Relaxed point defects in MgIn2S4 (R-3m)

Each is one defect in a periodic cell, named by the atoms that it adds and removes. Nearby atoms may have rearranged, and its site needn't be the most stable one. Unless it was free, the lattice is the bulk crystal's, which may come from another functional.

Mg in place of one S atom (In14Mg8S27, charge -2), loosely relaxed in r2SCAN+rVV10:
49
Lattice="-9.7386 -3.3736 0 -7.7909 6.7471 0 -1.9477 -1.1245 -12.6127" pbc="T T T"
Mg -13.634 -1.17 -12.584
Mg -7.831 2.3 -12.576
Mg -11.67 -4.477 -12.472
Mg -5.841 -1.096 -12.474
Mg -11.659 2.251 -12.46
S -9.677 -3.341 -11.44
S -15.588 0.015 -11.387
S -11.684 -0.033 -11.368
S -7.822 0.016 -11.38
S -13.651 3.353 -11.304
S -3.887 0.035 -11.219
S -9.705 3.383 -11.214
In -10.114 -3.46 -9.011
In -7.745 -0.041 -8.976
In -15.62 0.133 -8.973
In -11.66 0.038 -8.949
In -13.573 3.394 -8.881
In -3.542 0.051 -8.73
In -9.566 3.698 -8.721
S -9.715 -1.052 -7.88
S -5.812 -1.102 -7.872
S -13.683 -0.901 -7.859
S -11.61 2.242 -7.883
S -7.654 2.157 -7.865
S -15.635 2.391 -7.927
Mg -9.751 5.634 -6.76
S -9.897 -3.502 -4.857
S -7.833 -0.054 -4.876
S -3.79 -0.123 -4.862
S -11.743 -0.019 -4.868
S -13.688 3.318 -4.89
S -5.849 3.26 -4.861
S -9.753 3.42 -4.794
In -9.802 -1.151 -3.768
In -15.609 2.142 -3.775
In -5.875 -1.183 -3.74
In -11.754 2.216 -3.713
In -7.798 2.174 -3.703
In -3.897 2.171 -3.693
In -9.777 5.552 -3.435
S -9.762 -1.157 -1.397
S -5.816 -1.125 -1.361
S -15.621 2.255 -1.404
S -3.902 2.238 -1.316
S -11.664 2.251 -1.34
S -7.809 2.27 -1.328
S -9.736 5.631 -1.117
Mg -7.794 -0.013 -0.049
Mg -13.623 3.37 -0.031

Mg in place of one S atom (In14Mg8S27, charge -4), loosely relaxed in r2SCAN+rVV10:
49
Lattice="-9.7386 -3.3736 0 -7.7909 6.7471 0 -1.9477 -1.1245 -12.6127" pbc="T T T"
Mg -9.736 -1.198 -12.611
Mg -5.909 -1.091 -12.58
Mg -15.606 2.24 -12.557
Mg -7.788 2.241 -12.601
Mg -1.985 -1.113 -12.505
Mg -11.669 2.225 -12.548
S -11.689 -0.045 -11.355
S -3.966 0.002 -11.352
S -9.749 -3.382 -11.281
S -15.577 0.002 -11.338
S -7.846 0.007 -11.345
S -9.733 3.338 -11.3
S -13.617 3.361 -11.317
In -3.499 -0.196 -8.873
In -11.735 -0.052 -8.936
In -7.743 0.023 -8.949
In -15.609 0.106 -8.92
In -13.575 3.4 -8.903
In -10.075 -3.4 -8.824
In -9.788 3.701 -8.833
S -13.718 -1.092 -7.908
S -5.853 -1.111 -7.885
S -11.695 2.157 -7.874
S -7.737 2.228 -7.883
S -15.545 2.356 -7.886
S -9.715 -0.98 -7.845
Mg -9.418 5.475 -6.799
S -3.346 -0.257 -5.378
S -9.69 -3.422 -4.763
S -7.959 -0.005 -4.847
S -9.723 3.33 -4.784
S -5.876 3.505 -4.819
S -11.952 -0.06 -4.712
S -13.581 3.63 -4.694
In -9.9 -1.087 -3.74
In -5.726 -0.63 -3.653
In -4.252 1.855 -3.715
In -11.775 2.228 -3.7
In -7.742 2.22 -3.736
In -15.448 2.353 -3.655
In -9.734 5.589 -3.597
S -9.753 -1.16 -1.357
S -5.872 -1.199 -1.268
S -15.615 2.241 -1.286
S -11.67 2.238 -1.311
S -7.785 2.226 -1.344
S -3.889 2.269 -1.33
S -9.777 5.601 -1.26
Mg -11.691 -0.056 0.001

Mg in place of one S atom (In14Mg8S27, charge -1, atomic moments summing to 0.6 μB), loosely relaxed in r2SCAN+rVV10:
49
Lattice="-9.7386 -3.3736 0 -7.7909 6.7471 0 -1.9477 -1.1245 -12.6127" pbc="T T T"
Mg -13.644 -1.151 -12.562
Mg -11.67 -4.445 -12.485
Mg -5.839 -1.073 -12.454
Mg -11.696 2.259 -12.506
S -9.689 -3.331 -11.397
S -15.594 0.031 -11.381
S -11.693 0.002 -11.377
S -7.833 0.042 -11.385
S -13.661 3.376 -11.311
S -9.708 3.394 -11.298
S -3.883 0.045 -11.172
In -9.941 -3.66 -8.977
In -7.824 -0.074 -8.988
In -15.552 0.04 -8.97
In -11.651 0.032 -8.965
In -13.54 3.39 -8.905
In -9.477 3.705 -8.878
In -3.654 -0.059 -8.683
S -9.769 -1.202 -7.931
S -7.688 2.155 -7.881
S -15.514 2.288 -7.877
S -11.521 2.291 -7.933
S -5.916 -1.129 -7.847
S -13.622 -0.972 -7.841
Mg -9.83 5.607 -6.694
S -9.899 -3.482 -4.853
S -11.722 -0.001 -4.865
S -7.837 -0.044 -4.868
S -13.685 3.348 -4.893
S -5.836 3.279 -4.874
S -3.821 -0.092 -4.788
S -9.762 3.482 -4.811
In -15.609 2.159 -3.782
In -5.903 -1.183 -3.715
In -9.799 -1.139 -3.736
In -11.758 2.241 -3.72
In -7.79 2.199 -3.727
In -3.885 2.221 -3.679
In -9.769 5.589 -3.405
S -9.772 -1.143 -1.365
S -15.623 2.277 -1.414
S -11.682 2.275 -1.35
S -7.826 2.289 -1.357
S -5.824 -1.095 -1.35
S -3.9 2.247 -1.307
S -9.744 5.66 -1.097
Mg -7.803 0.011 -0.037
Mg -13.647 3.395 -0.03
Mg -5.87 3.432 -0.01

Mg in place of one S atom (In14Mg8S27, charge -3, atomic moments summing to 0.6 μB), loosely relaxed in r2SCAN+rVV10:
49
Lattice="-9.7386 -3.3736 0 -7.7909 6.7471 0 -1.9477 -1.1245 -12.6127" pbc="T T T"
Mg -9.717 -1.181 -12.596
Mg -5.898 -1.087 -12.57
Mg -15.583 2.249 -12.563
Mg -11.658 2.232 -12.579
Mg -11.679 -4.478 -12.54
S -11.673 -0.025 -11.35
S -9.719 -3.38 -11.254
S -15.544 -0.004 -11.344
S -7.826 0.035 -11.317
S -3.913 0 -11.334
S -13.603 3.376 -11.304
S -9.72 3.352 -11.344
In -3.625 -0.327 -8.892
In -11.746 -0.068 -8.941
In -15.587 0.018 -8.939
In -7.839 0.121 -8.92
In -13.666 3.417 -8.904
In -10.004 3.729 -8.943
In -10.011 -3.459 -8.81
S -13.687 -1.24 -7.93
S -5.94 -1.073 -7.871
S -11.772 2.156 -7.862
S -7.898 2.405 -7.912
S -9.74 -1.031 -7.842
S -15.533 2.249 -7.844
Mg -9.293 5.398 -6.694
S -3.316 -0.248 -5.43
S -7.952 0.018 -4.847
S -9.707 3.363 -4.787
S -5.85 3.489 -4.813
S -9.681 -3.428 -4.746
S -11.937 -0.049 -4.715
S -13.58 3.652 -4.694
In -9.886 -1.073 -3.737
In -4.222 1.842 -3.713
In -11.779 2.244 -3.71
In -7.735 2.24 -3.729
In -15.433 2.347 -3.656
In -5.728 -0.624 -3.637
In -9.765 5.623 -3.585
S -9.726 -1.155 -1.35
S -15.581 2.24 -1.284
S -7.768 2.234 -1.339
S -11.651 2.251 -1.321
S -3.854 2.259 -1.323
S -9.771 5.621 -1.253
S -5.865 -1.181 -1.248
Mg -11.658 -0.04 -0.014
Mg -5.803 3.354 -0.011

In in place of one S atom (In15Mg7S27, charge +1), loosely relaxed in r2SCAN+rVV10:
49
Lattice="-9.7386 -3.3736 0 -7.7909 6.7471 0 -1.9477 -1.1245 -12.6127" pbc="T T T"
Mg -11.683 2.073 -12.456
Mg -6.081 -1.129 -12.212
Mg -19.263 2.291 -12.168
S -15.606 -0.038 -11.409
S -11.719 -0.146 -11.315
S -13.606 3.308 -11.339
S -9.783 3.359 -11.297
S -9.571 -3.31 -11.216
S -3.924 -0.047 -11.213
S -7.938 0.089 -11.238
In -15.585 0.035 -9.023
In -11.701 0.025 -8.929
In -13.629 3.386 -8.945
In -9.743 3.398 -8.897
In -9.704 -3.31 -8.811
In -7.821 0.062 -8.841
In -3.929 0.091 -8.815
S -9.776 -1.051 -7.759
S -5.893 -1.132 -7.82
S -13.67 -1.006 -7.787
S -15.548 2.232 -7.833
S -11.692 2.269 -7.825
S -7.764 2.327 -7.807
S -9.737 5.66 -7.805
S -9.458 -3.227 -5.116
S -4.101 0.122 -5.092
S -9.711 3.362 -4.929
S -11.669 0.029 -4.792
S -7.771 0.076 -4.759
S -13.573 3.426 -4.77
S -5.847 3.458 -4.768
In -9.688 5.817 -4.177
In -9.71 -1.139 -3.778
In -3.905 2.239 -3.796
In -5.799 -1.051 -3.7
In -15.566 2.346 -3.702
In -11.619 2.307 -3.719
In -7.806 2.337 -3.697
In -1.935 -0.249 -1.477
S -9.88 -1.339 -1.358
S -3.786 2.019 -1.38
S -5.825 -1.131 -1.29
S -15.677 2.23 -1.3
S -7.836 2.247 -1.294
S -11.624 2.257 -1.325
Mg -13.623 3.324 -0.091
Mg -11.724 -0.042 -0.029
Mg -7.805 -0.034 -0.021
Mg -5.879 3.361 -0.029

In in place of one S atom (In15Mg7S27, charge +3), loosely relaxed in r2SCAN+rVV10:
49
Lattice="-9.7386 -3.3736 0 -7.7909 6.7471 0 -1.9477 -1.1245 -12.6127" pbc="T T T"
Mg -7.886 2.333 -12.559
Mg -9.699 -1.07 -12.536
Mg -11.665 2.004 -12.431
Mg -6.274 -1.116 -12.192
Mg -19.038 2.326 -12.213
S -3.91 -0.08 -11.508
S -15.628 -0.001 -11.374
S -13.549 3.352 -11.382
S -9.845 3.446 -11.353
S -11.712 -0.179 -11.266
S -9.462 -3.231 -11.185
S -7.968 0.209 -11.158
In -3.902 -0.067 -9.023
In -15.6 -0.024 -8.982
In -13.628 3.311 -8.976
In -11.681 -0.055 -8.866
In -9.748 3.332 -8.947
In -9.677 -3.374 -8.788
In -7.824 0.02 -8.76
S -13.677 -1.219 -7.907
S -5.824 -1.174 -7.892
S -9.759 5.607 -7.89
S -15.517 2.181 -7.806
S -11.689 2.217 -7.838
S -7.8 2.308 -7.784
S -9.756 -1.136 -7.695
S -9.689 -3.355 -4.923
S -11.689 0.046 -4.869
S -3.939 -0.001 -4.929
S -7.722 0.063 -4.827
S -13.628 3.421 -4.797
S -9.728 3.363 -4.822
S -5.895 3.443 -4.827
In -9.691 -1.083 -3.889
In -3.942 2.273 -3.897
In -9.736 5.624 -3.891
In -5.817 -1.091 -3.668
In -15.574 2.308 -3.701
In -11.704 2.267 -3.715
In -7.785 2.28 -3.664
In -1.941 0.409 -1.552
S -9.831 -1.213 -1.423
S -3.833 2.116 -1.439
S -5.863 -1.112 -1.269
S -15.614 2.25 -1.302
S -11.62 2.294 -1.327
S -7.799 2.252 -1.274
Mg -13.576 3.351 -0.056
Mg -11.74 0.105 -0.003

In in place of one S atom (In15Mg7S27, charge -1), loosely relaxed in r2SCAN+rVV10:
49
Lattice="-9.7386 -3.3736 0 -7.7909 6.7471 0 -1.9477 -1.1245 -12.6127" pbc="T T T"
Mg -13.636 -1.149 -12.595
Mg -5.808 -1.111 -12.563
Mg -11.663 2.239 -12.553
Mg -7.815 2.283 -12.608
Mg -9.716 5.629 -12.435
S -15.591 0.023 -11.363
S -11.687 -0.031 -11.365
S -7.789 0.004 -11.417
S -9.671 -3.333 -11.319
S -13.615 3.367 -11.339
S -3.926 0.04 -11.217
S -9.72 3.32 -11.23
In -11.759 -0.07 -8.978
In -7.791 0 -9.048
In -15.655 0.159 -8.976
In -13.524 3.391 -8.951
In -9.695 -3.254 -8.873
In -4.033 0.117 -8.759
In -9.683 3.227 -8.772
S -6.007 -1.169 -7.813
S -13.767 -0.94 -7.804
S -9.726 -0.921 -7.842
S -11.735 2.105 -7.816
S -7.626 2.128 -7.817
S -15.47 2.349 -7.833
In -9.762 5.627 -7.579
S -9.792 -3.429 -4.819
S -11.676 -0.021 -4.821
S -7.8 -0.029 -4.81
S -3.85 -0.041 -4.785
S -13.648 3.339 -4.827
S -5.841 3.344 -4.812
S -9.741 3.404 -4.785
In -9.748 -1.153 -3.681
In -5.851 -1.164 -3.703
In -15.592 2.215 -3.69
In -11.704 2.226 -3.69
In -7.789 2.221 -3.69
In -3.882 2.237 -3.684
In -9.736 5.602 -3.547
S -9.75 -1.165 -1.308
S -5.807 -1.125 -1.333
S -11.675 2.245 -1.319
S -3.894 2.247 -1.311
S -15.607 2.268 -1.316
S -7.8 2.25 -1.317
S -9.701 5.628 -1.196
Mg -7.788 -0.032 -0.029
Mg -13.632 3.386 -0.008

In in place of one S atom (In15Mg7S27, charge -3), loosely relaxed in r2SCAN+rVV10:
49
Lattice="-9.7386 -3.3736 0 -7.7909 6.7471 0 -1.9477 -1.1245 -12.6127" pbc="T T T"
Mg -9.777 5.596 -12.588
Mg -9.755 -1.155 -12.536
Mg -13.648 -1.135 -12.526
Mg -15.612 2.25 -12.52
Mg -7.813 2.253 -12.54
S -7.763 -0.021 -11.383
S -3.936 -0.009 -11.372
S -9.764 3.341 -11.36
S -13.599 3.389 -11.382
S -9.742 -3.366 -11.319
S -15.599 0.015 -11.296
S -11.697 0.014 -11.331
In -7.794 0.045 -8.99
In -13.577 3.419 -8.964
In -9.983 -3.415 -8.861
In -3.702 -0.086 -8.902
In -11.735 0.014 -8.92
In -15.615 0.117 -8.887
In -9.711 3.682 -8.888
S -5.923 -1.115 -7.896
S -13.709 -1.048 -7.871
S -9.728 -0.973 -7.873
S -11.693 2.231 -7.892
S -7.744 2.228 -7.873
S -15.531 2.374 -7.89
In -9.776 5.688 -7
S -9.514 -3.301 -4.757
S -11.708 -0.092 -4.776
S -7.791 -0.049 -4.807
S -4.09 0.052 -4.75
S -9.7 3.115 -4.77
S -13.523 3.307 -4.771
S -5.855 3.407 -4.791
In -9.715 5.586 -4.024
In -5.899 -1.2 -3.636
In -9.718 -1.122 -3.631
In -11.637 2.132 -3.608
In -15.487 2.248 -3.618
In -7.723 2.166 -3.645
In -3.952 2.24 -3.642
S -9.739 5.606 -1.563
S -5.882 -1.161 -1.275
S -9.76 -1.105 -1.273
S -15.571 2.229 -1.261
S -7.771 2.201 -1.282
S -3.917 2.285 -1.28
S -11.72 2.223 -1.249
Mg -3.853 -0.019 -0.052
Mg -9.725 3.402 -0.023

In in place of one S atom (In15Mg7S27, charge +2, atomic moments summing to 0.6 μB), loosely relaxed in r2SCAN+rVV10:
49
Lattice="-9.7386 -3.3736 0 -7.7909 6.7471 0 -1.9477 -1.1245 -12.6127" pbc="T T T"
Mg -9.723 -1.126 -12.578
Mg -7.862 2.283 -12.588
Mg -11.679 2.02 -12.441
Mg -6.172 -1.117 -12.212
Mg -19.168 2.309 -12.192
S -15.613 -0.03 -11.388
S -13.575 3.328 -11.369
S -11.717 -0.176 -11.286
S -3.919 -0.068 -11.341
S -9.82 3.395 -11.329
S -9.522 -3.284 -11.203
S -7.954 0.142 -11.2
In -15.589 0.013 -8.997
In -13.623 3.363 -8.968
In -11.691 -0.007 -8.893
In -3.917 0.038 -8.911
In -9.746 3.378 -8.924
In -9.688 -3.337 -8.797
In -7.815 0.047 -8.799
S -13.673 -1.092 -7.822
S -5.856 -1.147 -7.846
S -15.523 2.217 -7.822
S -11.69 2.254 -7.833
S -7.783 2.326 -7.797
S -9.747 5.642 -7.841
S -9.762 -1.085 -7.729
S -9.564 -3.291 -5.034
S -4.033 0.063 -5.035
S -9.72 3.364 -4.879
S -11.677 0.043 -4.834
S -7.75 0.073 -4.791
S -13.602 3.427 -4.778
S -5.869 3.449 -4.795
In -9.717 5.733 -4.103
In -9.704 -1.107 -3.83
In -3.918 2.256 -3.848
In -5.811 -1.067 -3.679
In -15.567 2.324 -3.693
In -11.662 2.29 -3.71
In -7.795 2.313 -3.673
In -1.934 0.094 -1.536
S -9.868 -1.293 -1.392
S -3.793 2.039 -1.414
S -5.841 -1.129 -1.275
S -15.647 2.237 -1.294
S -7.818 2.239 -1.279
S -11.627 2.254 -1.32
Mg -13.599 3.328 -0.065
Mg -11.733 0.006 -0.012

In in place of one S atom (In15Mg7S27, charge -2, atomic moments summing to 0.6 μB), loosely relaxed in r2SCAN+rVV10:
49
Lattice="-9.7386 -3.3736 0 -7.7909 6.7471 0 -1.9477 -1.1245 -12.6127" pbc="T T T"
Mg -11.667 -4.491 -12.578
Mg -13.633 -1.103 -12.564
Mg -9.746 -1.108 -12.575
Mg -5.843 -1.11 -12.59
Mg -15.574 2.258 -12.562
Mg -11.674 2.255 -12.585
Mg -7.775 2.264 -12.591
S -9.687 -3.347 -11.362
S -7.79 0.027 -11.363
S -3.914 0.019 -11.376
S -9.725 3.349 -11.398
S -15.573 0.018 -11.308
S -11.689 0.011 -11.33
S -13.613 3.391 -11.325
In -3.823 -0.308 -8.963
In -7.892 0.046 -8.967
In -9.791 3.789 -8.997
In -9.857 -3.647 -8.945
In -11.719 -0.059 -8.92
In -15.591 -0.036 -8.9
In -13.612 3.358 -8.918
S -13.668 -1.239 -7.912
S -9.749 -1.188 -7.918
S -6.007 -1.133 -7.874
S -11.643 2.212 -7.917
S -7.879 2.293 -7.908
S -15.482 2.208 -7.825
In -1.967 -0.899 -6.921
S -11.689 -0.017 -4.805
S -7.798 -0.01 -4.838
S -13.586 3.383 -4.803
S -9.72 3.36 -4.781
S -5.828 3.385 -4.824
S -9.664 -3.362 -4.699
S -3.929 0.003 -4.729
In -9.725 -1.092 -3.655
In -15.496 2.24 -3.655
In -11.669 2.225 -3.668
In -7.757 2.223 -3.696
In -3.913 2.265 -3.662
In -5.884 -1.122 -3.639
In -9.724 5.62 -3.647
S -9.746 -1.102 -1.292
S -5.869 -1.126 -1.274
S -15.548 2.245 -1.294
S -11.683 2.262 -1.295
S -7.778 2.252 -1.328
S -3.888 2.278 -1.296
S -9.747 5.628 -1.295

In in place of one Mg atom (In33Mg15S64, charge +1), relaxed in r2SCAN+rVV10:
112
Lattice="7.7909 -4.4981 -12.6127 0 8.9962 -12.6127 7.7909 4.4981 12.6127" pbc="T T T"
In 7.784 2.244 -21.52
In 5.827 5.633 -21.52
In 9.74 5.633 -21.52
S 7.785 4.502 -20.44
S 7.791 2.248 -17.416
S 5.845 5.618 -17.415
S 9.736 5.617 -17.416
In 7.791 4.493 -16.282
S 7.789 -2.22 -13.915
S 5.843 1.133 -13.912
S 9.73 1.134 -13.913
S 3.9 4.497 -13.911
S 7.785 4.498 -13.907
S 11.671 4.497 -13.913
S 1.97 7.858 -13.914
S 5.844 7.864 -13.912
S 9.729 7.863 -13.912
S 13.605 7.855 -13.914
Mg 9.763 -1.078 -12.613
Mg 11.683 2.249 -12.613
Mg 7.787 2.256 -12.613
Mg 5.844 5.62 -12.613
Mg 9.728 5.619 -12.613
Mg 13.603 5.576 -12.615
S 7.789 -0.009 -11.332
S 5.838 3.373 -11.323
S 9.74 3.372 -11.323
S 3.883 6.753 -11.331
S 7.788 6.751 -11.323
S 11.692 6.752 -11.332
In 7.785 0.015 -8.954
In 3.896 6.748 -8.952
In 11.671 6.747 -8.953
In 3.881 0.009 -8.936
In 11.687 0.009 -8.936
In 1.941 3.37 -8.936
In 5.836 3.379 -8.946
In 9.731 3.378 -8.947
In 13.627 3.369 -8.936
In 7.784 6.752 -8.946
In 5.844 10.13 -8.936
In 9.725 10.129 -8.936
S 5.841 -1.114 -7.823
S 9.729 -1.114 -7.822
S 3.891 2.254 -7.814
S 7.785 2.252 -7.823
S 11.679 2.255 -7.813
S 1.948 5.627 -7.822
S 5.835 5.628 -7.823
S 9.734 5.627 -7.823
S 13.62 5.627 -7.823
S 3.892 8.995 -7.822
S 7.785 8.999 -7.814
S 11.677 8.994 -7.822
S 3.9 0.002 -4.792
S 7.791 -0.002 -4.8
S 11.683 0.002 -4.791
S 1.956 3.37 -4.792
S 5.843 3.369 -4.791
S 9.741 3.368 -4.79
S 13.627 3.37 -4.792
S 3.897 6.742 -4.801
S 7.792 6.745 -4.79
S 11.685 6.742 -4.8
S 5.846 10.11 -4.792
S 9.735 10.11 -4.791
In 5.852 -1.133 -3.678
In 9.732 -1.134 -3.678
In 3.905 2.249 -3.661
In 7.793 2.244 -3.667
In 11.68 2.249 -3.661
In 1.949 5.627 -3.679
In 5.844 5.618 -3.668
In 9.741 5.618 -3.667
In 13.636 5.627 -3.678
In 3.889 8.988 -3.679
In 7.792 8.982 -3.661
In 11.695 8.987 -3.677
S 3.884 2.245 -1.282
S 7.788 2.245 -1.291
S 11.692 2.243 -1.282
S 5.836 5.624 -1.291
S 9.738 5.624 -1.291
S 7.786 9.005 -1.282
Mg 3.943 0.001 -0.002
Mg 7.787 0 0
Mg 11.63 -0.001 0.001
In 15.578 0 -0.002
Mg 5.847 3.377 -0.001
Mg 9.731 3.377 -0.001
Mg 13.605 3.419 -0.001
Mg 7.788 6.74 -0.001
Mg 11.683 6.748 0
Mg 9.76 10.076 0.001
S 1.969 1.141 1.299
S 5.845 1.133 1.299
S 9.73 1.133 1.299
S 13.606 1.139 1.3
S 3.904 4.499 1.299
S 7.79 4.498 1.293
S 11.675 4.5 1.298
S 5.845 7.863 1.299
S 9.732 7.864 1.299
S 7.787 11.217 1.3
In 7.784 4.503 3.669
S 5.839 3.379 4.801
S 9.731 3.379 4.801
S 7.785 6.749 4.802
S 7.791 4.494 7.824
In 5.837 3.364 8.905
In 9.748 3.364 8.905
In 7.792 6.752 8.905

Mg in place of one In atom (In31Mg17S64, charge -1), relaxed in r2SCAN+rVV10:
112
Lattice="7.7909 -4.4981 -12.6127 0 8.9962 -12.6127 7.7909 4.4981 12.6127" pbc="T T T"
In 7.789 2.251 -21.555
In 5.84 5.629 -21.557
In 9.737 5.628 -21.556
S 7.79 4.502 -20.441
S 7.8 2.254 -17.415
S 5.857 5.613 -17.411
S 9.738 5.609 -17.411
Mg 7.796 4.491 -16.337
S 7.792 4.499 -13.991
S 7.793 -2.256 -13.907
S 5.838 1.114 -13.915
S 9.746 1.113 -13.913
S 3.884 4.498 -13.914
S 11.7 4.498 -13.913
S 1.943 7.874 -13.907
S 5.837 7.883 -13.913
S 9.747 7.882 -13.913
S 13.641 7.874 -13.906
Mg 7.793 2.323 -12.684
Mg 5.909 5.586 -12.683
Mg 9.677 5.586 -12.683
Mg 5.851 -1.116 -12.623
Mg 9.736 -1.117 -12.623
Mg 3.906 2.254 -12.631
Mg 1.959 5.623 -12.622
Mg 13.627 5.623 -12.622
Mg 3.901 8.989 -12.622
Mg 7.793 8.987 -12.63
Mg 11.684 8.988 -12.622
S 7.794 0.038 -11.347
S 5.837 3.369 -11.318
S 9.751 3.368 -11.318
S 3.93 6.729 -11.346
S 11.657 6.729 -11.345
S 7.794 6.758 -11.317
In 3.895 0.006 -8.95
In 7.789 0.013 -8.973
In 3.901 6.747 -8.972
In 11.678 6.747 -8.971
In 11.683 0.006 -8.949
In 1.949 3.378 -8.949
In 5.846 3.381 -8.95
In 9.732 3.381 -8.95
In 13.629 3.378 -8.948
In 7.789 6.747 -8.948
In 5.842 10.123 -8.949
In 9.736 10.123 -8.949
S 5.848 -1.113 -7.834
S 9.732 -1.114 -7.834
S 7.79 2.248 -7.82
S 3.896 2.253 -7.823
S 11.685 2.253 -7.822
S 1.956 5.628 -7.833
S 5.839 5.628 -7.819
S 9.742 5.628 -7.819
S 13.625 5.628 -7.832
S 3.897 8.992 -7.834
S 7.79 9 -7.822
S 11.683 8.992 -7.834
S 3.9 -0.004 -4.785
S 7.797 -0.011 -4.796
S 11.692 -0.005 -4.784
S 1.957 3.365 -4.785
S 5.851 3.368 -4.776
S 9.745 3.367 -4.776
S 13.638 3.365 -4.786
S 3.897 6.741 -4.795
S 7.798 6.74 -4.777
S 11.699 6.743 -4.794
S 5.852 10.113 -4.785
S 9.74 10.115 -4.785
In 5.859 -1.181 -3.684
In 9.736 -1.184 -3.684
In 3.897 2.238 -3.664
In 7.799 2.22 -3.67
In 11.701 2.236 -3.665
In 1.915 5.648 -3.685
In 5.833 5.627 -3.67
In 9.767 5.627 -3.67
In 13.685 5.648 -3.686
In 3.855 9.005 -3.684
In 7.798 8.996 -3.664
In 11.741 9.008 -3.684
S 3.896 2.248 -1.285
S 11.689 2.248 -1.285
S 7.793 2.253 -1.29
S 5.849 5.62 -1.29
S 9.737 5.62 -1.291
S 7.792 8.997 -1.284
Mg 0.002 0 -0.004
Mg 5.845 3.373 -0.006
Mg 9.742 3.373 -0.006
Mg 7.794 6.748 -0.006
Mg 3.89 6.752 -0.017
S 1.953 1.127 1.289
S 5.85 1.125 1.287
S 9.738 1.125 1.287
S 13.634 1.127 1.289
S 3.9 4.502 1.287
S 7.794 4.498 1.289
S 11.688 4.501 1.286
S 5.845 7.869 1.288
S 9.744 7.869 1.287
S 7.794 11.242 1.29
In 7.789 4.502 3.665
S 5.841 3.377 4.788
S 9.739 3.377 4.788
S 7.79 6.752 4.788
S 7.796 4.493 7.823
In 5.845 3.363 8.937
In 9.75 3.365 8.937
In 7.799 6.747 8.936
